Relaxed structures from a DFT study of the bcc W(110) / about 10 Å of melt-quenched TiN / bcc W(110) junction

They can include metastable forms and reference structures, such as a clean host or a free molecule. Learned potentials proposed many of the starting structures, and made any amorphous part.

One of the parted halves (N26Ti27W60), relaxed in r2SCAN with the first 24 atoms held:
113
Lattice="8.9633 0 0 -4.4816 9.507 0 0 0 44" pbc="T T F"
W 2.241 0 6.5
W 6.722 0 6.5
W 0 1.584 6.5
W 4.482 1.584 6.5
W 2.241 3.169 6.5
W 6.722 3.169 6.5
W 0 4.753 6.5
W 4.482 4.753 6.5
W -2.241 6.338 6.5
W 2.241 6.338 6.5
W 0 7.922 6.5
W 4.482 7.922 6.5
W 0 0 8.741
W 4.482 0 8.741
W 2.241 1.584 8.741
W 6.722 1.584 8.741
W 0 3.169 8.741
W 4.482 3.169 8.741
W -2.241 4.753 8.741
W 2.241 4.753 8.741
W 0 6.338 8.741
W 4.482 6.338 8.741
W -2.241 7.922 8.741
W 2.241 7.922 8.741
W 2.234 0.01 10.991
W 6.729 0.005 10.993
W 0.008 1.583 10.984
W 4.483 1.592 10.987
W 2.247 3.166 11
W 6.722 3.165 10.988
W 0.001 4.745 10.975
W 4.478 4.753 10.985
W -2.241 6.34 10.988
W 2.244 6.335 10.985
W -0.001 7.929 10.975
W 4.479 7.93 10.985
W 4.473 0.017 13.196
W 6.758 1.584 13.23
W 0.018 3.143 13.228
W 4.497 3.165 13.246
W -2.232 4.739 13.193
W 2.246 4.752 13.232
W 0.014 6.339 13.186
W 4.484 6.334 13.235
W -2.246 7.929 13.21
W 2.245 7.908 13.216
W 0.018 0.005 13.256
W 2.252 1.59 13.263
W 0.007 4.78 15.323
W -0.015 7.893 15.346
W 4.459 4.793 15.399
W 4.461 7.941 15.436
W 2.161 9.467 15.399
W 4.54 1.627 15.464
W 2.31 3.225 15.545
W 6.792 3.23 15.505
W -2.179 6.336 15.477
W -2.11 9.467 15.533
W 0.106 1.584 15.617
W 2.286 6.355 15.61
N 6.047 4.724 16.719
N 3.642 9.415 16.729
N -2.905 7.836 16.753
N 1.397 7.881 16.846
N 1.249 4.894 16.905
Ti 4.702 0.013 17.684
Ti 2.537 1.731 17.803
Ti 0.105 3.429 17.797
Ti -3.774 9.168 17.848
Ti 7.191 1.343 17.881
Ti 5.104 3.224 17.917
Ti 5.456 6.197 17.915
Ti 0.238 6.469 17.999
Ti 2.749 4.771 18.179
Ti 2.496 8.004 18.526
N -1.623 6.194 18.792
N 7.224 3.069 18.895
N 4.248 1.589 18.994
N 1.656 3.141 19.053
N 4.651 4.789 19.142
N 1.932 0.136 19.28
N 0.407 8.328 19.286
N 7.731 0.268 19.509
N 1.984 6.125 19.531
Ti -1.588 7.901 19.761
Ti -2.163 4.679 19.945
Ti 2.506 1.747 20.324
Ti 5.348 0.571 20.421
Ti -4.131 9.07 20.533
Ti -0.951 2.124 20.635
Ti 1.374 4.454 20.62
Ti 3.881 5.607 20.739
Ti 0.899 7.223 20.92
N -0.516 4.082 21.154
N 3.042 3.734 21.469
N 0.786 1.266 21.63
N 6.436 1.912 21.649
N -1.006 7.127 21.595
N 3.811 1.144 21.805
N 5.693 4.984 21.757
Ti 4.863 3.221 21.893
N 4.196 7.603 21.858
Ti -2.954 6.885 21.993
N 1.233 8.755 22.128
Ti -0.404 5.459 22.448
N 1.411 5.95 22.525
Ti 2.398 1.991 22.828
Ti -0.904 8.981 22.753
Ti 2.605 7.585 22.919
Ti 6.257 0.713 23.205
Ti -3.934 9.345 23.155
N 2.235 0.416 23.855
N 3.192 9.257 23.918

One of the parted halves (N26Ti27W60, net moment 0.7 μB), relaxed in r2SCAN with the first 24 atoms held:
113
Lattice="8.9633 0 0 -4.4816 9.507 0 0 0 44" pbc="T T F"
W 2.241 0 6.5
W 6.722 0 6.5
W 0 1.584 6.5
W 4.482 1.584 6.5
W 2.241 3.169 6.5
W 6.722 3.169 6.5
W 0 4.753 6.5
W 4.482 4.753 6.5
W -2.241 6.338 6.5
W 2.241 6.338 6.5
W 0 7.922 6.5
W 4.482 7.922 6.5
W 0 0 8.741
W 4.482 0 8.741
W 2.241 1.584 8.741
W 6.722 1.584 8.741
W 0 3.169 8.741
W 4.482 3.169 8.741
W -2.241 4.753 8.741
W 2.241 4.753 8.741
W 0 6.338 8.741
W 4.482 6.338 8.741
W -2.241 7.922 8.741
W 2.241 7.922 8.741
W 2.235 0.01 10.991
W 6.73 0.006 10.993
W 0.01 1.583 10.984
W 4.483 1.592 10.987
W 2.248 3.167 11
W 6.723 3.166 10.988
W 0.002 4.746 10.975
W 4.479 4.754 10.985
W -2.24 6.341 10.988
W 2.245 6.335 10.985
W 0 7.93 10.974
W 4.481 7.931 10.985
W 4.474 0.018 13.197
W 6.76 1.585 13.229
W 0.02 3.144 13.228
W 4.5 3.166 13.246
W -2.23 4.74 13.194
W 2.248 4.753 13.232
W 0.016 6.34 13.186
W 4.486 6.335 13.235
W -2.244 7.931 13.21
W 2.247 7.909 13.215
W 0.02 0.007 13.255
W 2.254 1.591 13.263
W 0.01 4.781 15.324
W -0.012 7.894 15.345
W 4.463 4.795 15.4
W 4.463 7.944 15.437
W 2.163 9.47 15.398
W 4.543 1.629 15.463
W 2.314 3.225 15.544
W 6.795 3.232 15.505
W -2.176 6.339 15.478
W -2.108 9.467 15.537
W 0.109 1.585 15.616
W 2.289 6.356 15.608
N 6.055 4.727 16.722
N 3.644 9.417 16.726
N -2.905 7.844 16.756
N 1.401 7.875 16.845
N 1.257 4.894 16.901
Ti 4.712 0.013 17.68
Ti 2.536 1.725 17.802
Ti 0.112 3.429 17.792
Ti 7.199 1.345 17.884
Ti 5.107 3.23 17.912
Ti 5.453 6.204 17.908
Ti -3.781 9.173 17.859
Ti 0.239 6.465 18.011
Ti 2.756 4.771 18.171
Ti 2.507 8.003 18.522
N -1.627 6.221 18.794
N 7.233 3.071 18.898
N 4.248 1.577 18.991
N 1.66 3.136 19.054
N 4.66 4.789 19.141
N 1.933 0.146 19.285
N 0.415 8.331 19.277
N 7.768 0.263 19.501
N 1.99 6.128 19.524
Ti -1.575 7.918 19.778
Ti -2.134 4.69 19.936
Ti 2.55 1.76 20.319
Ti 5.352 0.586 20.415
Ti -0.942 2.135 20.633
Ti 1.361 4.46 20.598
Ti -4.111 9.07 20.551
Ti 3.882 5.629 20.724
Ti 0.91 7.231 20.913
N -0.507 4.084 21.174
N 3.021 3.754 21.46
N 0.792 1.276 21.634
N 6.449 1.928 21.645
N -0.991 7.134 21.606
N 5.693 4.989 21.694
N 3.853 1.235 21.876
Ti 4.832 3.218 21.89
N 4.225 7.592 21.894
Ti -2.927 6.849 22.044
N 1.245 8.77 22.107
Ti -0.383 5.481 22.471
N 1.437 5.966 22.517
Ti -0.896 9.017 22.701
Ti 2.33 2.007 22.813
Ti 2.613 7.59 22.918
Ti 6.264 0.712 23.188
Ti -3.945 9.341 23.162
N 2.219 0.434 23.844
N 3.188 9.255 23.929

One of the parted halves (N13Ti12W60), relaxed in r2SCAN with the first 24 atoms held:
85
Lattice="8.9633 0 0 -4.4816 9.507 0 0 0 44" pbc="T T F"
W 3.374 0.111 34.569
W 7.855 0.111 34.569
W 1.133 1.696 34.569
W 5.614 1.696 34.569
W -1.108 3.28 34.569
W 3.373 3.28 34.569
W 1.133 4.865 34.569
W 5.614 4.865 34.569
W -1.108 6.449 34.569
W 3.373 6.449 34.569
W -3.349 8.034 34.569
W 1.133 8.034 34.569
W 1.133 0.111 36.81
W 5.614 0.111 36.81
W 3.374 1.696 36.81
W 7.855 1.696 36.81
W 1.133 3.28 36.81
W 5.614 3.28 36.81
W -1.108 4.865 36.81
W 3.374 4.865 36.81
W 1.133 6.449 36.81
W 5.614 6.449 36.81
W -1.108 8.034 36.81
W 3.373 8.034 36.81
Ti -0.182 3.418 23.431
N -1.479 4.529 24.155
N -0.734 1.897 24.345
N 1.554 3.497 24.257
N 0.513 6.614 24.295
N 4.969 3.116 24.352
Ti 5.499 4.971 24.821
N -2.851 6.94 24.815
Ti 1.577 5.33 25.139
Ti 4.943 1.467 25.244
Ti 3.289 3.407 25.288
Ti 0.74 8.166 25.324
Ti -2.133 8.701 25.349
Ti 1 1.85 25.443
N 3.574 5.394 25.39
Ti -1.085 6.077 25.4
Ti 7.671 0.411 25.551
Ti 4.301 7.32 25.615
N -3.898 9.332 25.608
Ti -1.425 3.273 25.759
N 4.063 0.009 26.413
N 2.25 8.081 26.447
N 0.205 4.846 26.497
N 6.406 1.734 26.553
N 6.337 4.786 26.573
W 3.246 1.621 27.64
W 1.118 3.372 27.74
W 3.354 4.924 27.715
W 1.039 0.074 27.769
W 5.659 0.094 27.785
W 5.465 3.2 27.787
W 5.614 6.418 27.822
W 1.115 6.502 27.774
W -1.136 8.054 27.802
W 7.928 1.723 27.999
W -1.15 4.87 28.048
W 3.423 8.04 28.089
W 3.366 0.117 30.041
W 3.354 3.278 30.014
W 7.848 0.13 30.15
W 1.158 1.689 30.075
W 5.582 1.696 30.071
W -1.12 3.279 30.124
W 1.151 4.854 30.057
W 5.581 4.864 30.076
W 3.366 6.418 30.094
W -1.093 6.454 30.108
W -3.325 8.034 30.108
W 1.117 8.042 30.095
W 1.138 0.113 32.315
W 5.605 0.114 32.323
W 3.372 1.698 32.307
W 1.136 3.28 32.307
W 5.602 3.276 32.318
W -1.108 4.872 32.333
W 3.37 4.85 32.318
W 1.14 6.446 32.318
W 5.614 6.447 32.32
W -1.106 8.047 32.335
W 3.374 8.027 32.337
W 7.858 1.7 32.352

One of the parted halves (N3W60), relaxed in r2SCAN with the first 24 atoms held:
63
Lattice="8.9633 0 0 -4.4816 9.507 0 0 0 44" pbc="T T F"
W 2.241 0 6.5
W 6.722 0 6.5
W 0 1.584 6.5
W 4.482 1.584 6.5
W 2.241 3.169 6.5
W 6.722 3.169 6.5
W 0 4.753 6.5
W 4.482 4.753 6.5
W -2.241 6.338 6.5
W 2.241 6.338 6.5
W 0 7.922 6.5
W 4.482 7.922 6.5
W 0 0 8.741
W 4.482 0 8.741
W 2.241 1.584 8.741
W 6.722 1.584 8.741
W 0 3.169 8.741
W 4.482 3.169 8.741
W -2.241 4.753 8.741
W 2.241 4.753 8.741
W 0 6.338 8.741
W 4.482 6.338 8.741
W -2.241 7.922 8.741
W 2.241 7.922 8.741
W 6.73 -0.001 10.978
W 0.002 1.587 10.995
W 4.477 1.579 10.985
W 2.25 3.172 10.979
W 6.715 3.169 10.987
W -0.003 4.749 10.982
W 4.487 4.757 10.983
W -2.236 6.34 10.988
W 2.234 6.333 10.989
W 0.006 7.928 10.979
W 4.478 7.921 10.989
W -2.251 9.504 10.973
W 2.257 1.585 13.245
W 6.712 1.583 13.234
W 0.013 3.148 13.211
W 4.468 3.183 13.237
W -2.237 4.751 13.249
W 2.249 4.776 13.236
W 0.004 6.332 13.222
W 4.483 6.35 13.217
W -2.223 7.908 13.224
W 2.228 7.93 13.24
W -4.473 9.499 13.234
W -0.013 9.503 13.191
W -0.072 1.578 15.427
W 6.785 3.18 15.403
W 0.002 4.769 15.434
W 2.318 6.321 15.418
W -2.276 6.378 15.411
W -0.014 7.932 15.444
W 4.475 7.891 15.367
W 2.231 9.485 15.375
W 2.251 0.042 15.454
W 4.57 1.562 15.454
W 2.156 3.165 15.472
W 4.489 4.72 15.474
N 1.657 1.594 16.545
N 4.979 3.129 16.545
N -0.364 6.349 16.534

One of the parted halves (N36Ti39W60), relaxed in r2SCAN with the first 24 atoms held:
135
Lattice="8.9633 0 0 -4.4816 9.507 0 0 0 44" pbc="T T F"
W 2.656 0.466 34.352
W 7.138 0.466 34.352
W 0.416 2.05 34.352
W 4.897 2.05 34.352
W 2.656 3.635 34.352
W 7.138 3.635 34.352
W 0.416 5.219 34.352
W 4.897 5.219 34.352
W -1.825 6.804 34.352
W 2.656 6.804 34.352
W 0.416 8.388 34.352
W 4.897 8.388 34.352
W 0.416 0.466 36.593
W 4.897 0.466 36.593
W 2.656 2.05 36.593
W 7.138 2.05 36.593
W 0.416 3.635 36.593
W 4.897 3.635 36.593
W -1.825 5.219 36.593
W 2.656 5.219 36.593
W 0.416 6.804 36.593
W 4.897 6.804 36.593
W -1.825 8.388 36.593
W 2.656 8.388 36.593
N 2.685 6.583 16.782
N 5.976 4.844 16.851
N 5.849 1.407 17.079
Ti 4.336 5.784 17.416
Ti 0.975 6.409 17.447
Ti 5.411 3.186 17.673
Ti -2.005 7.62 17.654
N 5.054 7.804 17.783
N 0.188 1.918 17.923
Ti 0.514 9.445 18.012
N 3.689 3.889 18.149
Ti -1.498 4.945 18.075
Ti 3.105 8.055 18.095
Ti 1.811 3.228 18.299
Ti 7.287 1.313 18.411
N 0.547 4.734 18.405
N -1.464 9.285 18.529
Ti 0.967 0.305 18.626
N 1.272 7.59 18.958
N 6.826 3.343 19.175
N -1.942 6.468 19.223
N 5.45 0.877 19.599
Ti -0.144 3.159 19.798
N 3.822 9.153 19.796
Ti 5.027 7.198 19.894
Ti 3.37 1.247 20.048
N 1.528 2.021 20.056
Ti 3.954 4.527 20.061
Ti 1.469 5.829 20.147
Ti -1.342 7.979 20.401
Ti 2.005 8.771 20.575
Ti -2.013 5.173 20.763
Ti 5.995 2.298 20.925
N 4.016 2.81 21.207
N 0.218 4.601 21.181
Ti 0.64 0.508 21.302
N 4.956 5.724 21.381
N 2.828 0.1 21.529
Ti 1.978 3.215 21.742
N 1.896 7.058 21.712
N 6.051 0.584 22.019
N -1.369 6.802 22.04
N 6.355 3.755 22.436
Ti -0.719 3.44 22.607
Ti 3.677 6.645 22.63
Ti 0.482 5.94 22.669
Ti 4.179 0.901 22.856
Ti 4.372 3.91 22.892
Ti -2.387 8.398 22.986
N 0.342 0.126 23.34
Ti -2.377 5.619 23.263
Ti 7.214 0.717 23.533
N 3.021 2.406 23.585
N 0.991 4.033 23.654
N 3.274 5.376 24.011
N 5.473 7.076 24.051
Ti 0.955 1.887 24.173
N -0.904 2.36 24.217
N -1.035 9.052 24.283
N 5.584 1.175 24.486
Ti -0.113 4.844 25.149
Ti 4.412 8.55 25.102
Ti 6.472 2.96 25.229
Ti 2.593 3.827 25.169
N 0.354 6.785 25.232
N -2.053 5.124 25.322
Ti 0.705 8.846 25.319
Ti 3.836 1.594 25.399
N 4.596 3.511 25.448
Ti 4.899 5.51 25.355
Ti 2.33 6.582 25.366
Ti -1.714 7.285 25.396
N 1.525 2.042 26.104
N 7.815 0.421 26.261
N -3.144 8.444 26.406
W 0.5 0.481 27.52
W 0.396 3.524 27.528
W -1.889 5.145 27.484
W 0.39 6.772 27.536
W 7.094 1.924 27.599
W 4.811 3.598 27.575
W 4.852 6.897 27.594
W 2.583 8.423 27.584
W 2.599 5.221 27.65
W 4.842 0.451 27.769
W 2.687 2.064 27.806
W -1.714 8.417 27.803
W 7.123 3.637 29.823
W 0.374 5.214 29.82
W 4.891 5.217 29.848
W 2.636 0.469 29.948
W 7.164 0.46 29.867
W 0.396 2.067 29.857
W 4.91 2.065 29.911
W 2.637 3.663 29.895
W -1.835 6.781 29.856
W 2.65 6.804 29.854
W 0.443 8.367 29.91
W 4.887 8.392 29.859
W 0.407 0.465 32.109
W 4.904 0.461 32.114
W 2.654 2.057 32.121
W 7.139 2.052 32.103
W 0.407 3.637 32.096
W 4.898 3.642 32.101
W -1.827 5.209 32.097
W 2.651 5.226 32.105
W 0.412 6.788 32.098
W 4.899 6.798 32.099
W -1.826 8.374 32.116
W 2.661 8.382 32.107
